Relaxed crystal structures

Gd2Zr2O7 (Pmm2), relaxed in r2SCAN:
{"group": "Pmm2", "cell": {"a": 7.526, "b": 7.417, "c": 10.531}, "sites": [["Zr", "2e", 0.2343, 0, 0.885], ["Zr", "2g", 0, 0.2556, 0.105], ["Zr", "2f", 0.2469, 0.5, 0.3665], ["Zr", "2h", 0.5, 0.2485, 0.6277], ["Gd", "2e", 0.2672, 0, 0.3838], ["Gd", "2g", 0, 0.2472, 0.6216], ["Gd", "2f", 0.2579, 0.5, 0.8657], ["Gd", "2h", 0.5, 0.2494, 0.1122], ["O", "1a", 0, 0, 0.4871], ["O", "1d", 0.5, 0.5, -0.0083], ["O", "1c", 0.5, 0, 0.2476], ["O", "1b", 0, 0.5, 0.7413], ["O", "1a", 0, 0, 0.0286], ["O", "1a", 0, 0, 0.7733], ["O", "4i", 0.2365, 0.2408, -0.0071], ["O", "1d", 0.5, 0.5, 0.7124], ["O", "1d", 0.5, 0.5, 0.2739], ["O", "4i", 0.294, 0.2933, 0.4943], ["O", "1c", 0.5, 0, 0.9583], ["O", "1c", 0.5, 0, 0.5307], ["O", "4i", 0.2857, 0.2035, 0.7445], ["O", "1b", 0, 0.5, 0.4523], ["O", "1b", 0, 0.5, 0.0231], ["O", "4i", 0.1915, 0.2663, 0.2481]]}

Gd2Hf2O7 (Pmm2), relaxed in r2SCAN:
{"group": "Pmm2", "cell": {"a": 7.496, "b": 7.397, "c": 10.488}, "sites": [["Hf", "2e", 0.2354, 0, 0.885], ["Hf", "2g", 0, 0.256, 0.1054], ["Hf", "2f", 0.2466, 0.5, 0.3664], ["Hf", "2h", 0.5, 0.2488, 0.6271], ["Gd", "2e", 0.2671, 0, 0.3841], ["Gd", "2g", 0, 0.2471, 0.6222], ["Gd", "2f", 0.2576, 0.5, 0.866], ["Gd", "2h", 0.5, 0.2496, 0.1127], ["O", "1a", 0, 0, 0.4878], ["O", "1d", 0.5, 0.5, 0.9921], ["O", "1c", 0.5, 0, 0.2478], ["O", "1b", 0, 0.5, 0.7416], ["O", "1a", 0, 0, 0.0337], ["O", "1a", 0, 0, 0.7767], ["O", "4i", 0.235, 0.24, 0.9927], ["O", "1d", 0.5, 0.5, 0.7101], ["O", "1d", 0.5, 0.5, 0.2761], ["O", "4i", 0.2954, 0.2945, 0.4944], ["O", "1c", 0.5, 0, 0.9575], ["O", "1c", 0.5, 0, 0.5323], ["O", "4i", 0.2877, 0.201, 0.7447], ["O", "1b", 0, 0.5, 0.4516], ["O", "1b", 0, 0.5, 0.0244], ["O", "4i", 0.1909, 0.2692, 0.2481]]}

Gd2Ni2O7 (Fd-3m), relaxed in r2SCAN:
{"group": "Fd-3m", "origin": 2, "cell": {"a": 9.906}, "sites": [["Gd", "16d", 0.5, 0.5, 0.5], ["Ni", "16c", 0, 0, 0], ["O", "48f", 0.3268, 0.125, 0.125], ["O", "8b", 0.375, 0.375, 0.375]]}

Gd2MgGeO6 (P21/c), relaxed in r2SCAN:
{"group": "P2_1/n", "cell": {"a": 5.323, "b": 5.522, "c": 7.61, "beta": 89.99}, "sites": [["Gd", "4e", 0.9856, 0.0576, 0.2505], ["Mg", "2b", 0.5, 0, 0], ["Ge", "2c", 0, 0.5, 0], ["O", "4e", 0.0941, 0.4714, 0.2395], ["O", "4e", 0.7129, 0.3077, 0.0473], ["O", "4e", 0.6902, 0.2862, 0.4485]]}

Gd2Mn2O7 (Ima2), relaxed in r2SCAN:
{"group": "Ima2", "cell": {"a": 9.905, "b": 7.221, "c": 6.989}, "sites": [["Gd", "4a", 0, 0, 0], ["Gd", "4b", 0.25, 0.2022, 0.2739], ["Mn", "4a", 0, 0, 0.519], ["Mn", "4b", 0.25, 0.7467, 0.2641], ["O", "4b", 0.25, 0.644, 0.5148], ["O", "8c", 0.101, 0.2293, 0.5201], ["O", "8c", 0.1157, 0.5702, 0.2168], ["O", "8c", 0.1172, 0.5645, 0.8101]]}

Gd2Mn2O7 (P21), relaxed in r2SCAN:
{"group": "P2_1", "cell": {"a": 7.448, "b": 5.272, "c": 12.684, "beta": 98.44}, "sites": [["Gd", "2a", 0.2737, 0.75, 0.095], ["Gd", "2a", 0.7825, 0.763, 0.1251], ["Gd", "2a", 0.355, 0.1697, 0.4279], ["Gd", "2a", 0.8529, 0.2361, 0.3835], ["Mn", "2a", 0.0267, 0.2516, 0.1135], ["Mn", "2a", 0.5279, 0.25, 0.1123], ["Mn", "2a", 0.0859, 0.7323, 0.3199], ["Mn", "2a", 0.5749, 0.7379, 0.3165], ["O", "2a", 0.9683, 0.9648, 0.0192], ["O", "2a", 0.5416, 0.9643, 0.0181], ["O", "2a", -0.0021, 0.0515, 0.2276], ["O", "2a", 0.6139, 0.046, 0.2249], ["O", "2a", 0.0683, 0.5589, 0.1828], ["O", "2a", 0.5218, 0.5518, 0.1847], ["O", "2a", 0.1284, 0.4476, 0.3889], ["O", "2a", 0.5767, 0.4675, 0.4044], ["O", "2a", 0.0909, 0.9315, 0.4396], ["O", "2a", 0.6296, 0.9492, 0.4279], ["O", "2a", 0.2764, 0.1858, 0.1084], ["O", "2a", 0.7718, 0.3278, 0.0899], ["O", "2a", 0.3252, 0.8276, 0.3009], ["O", "2a", 0.8272, 0.6574, 0.3068]]}
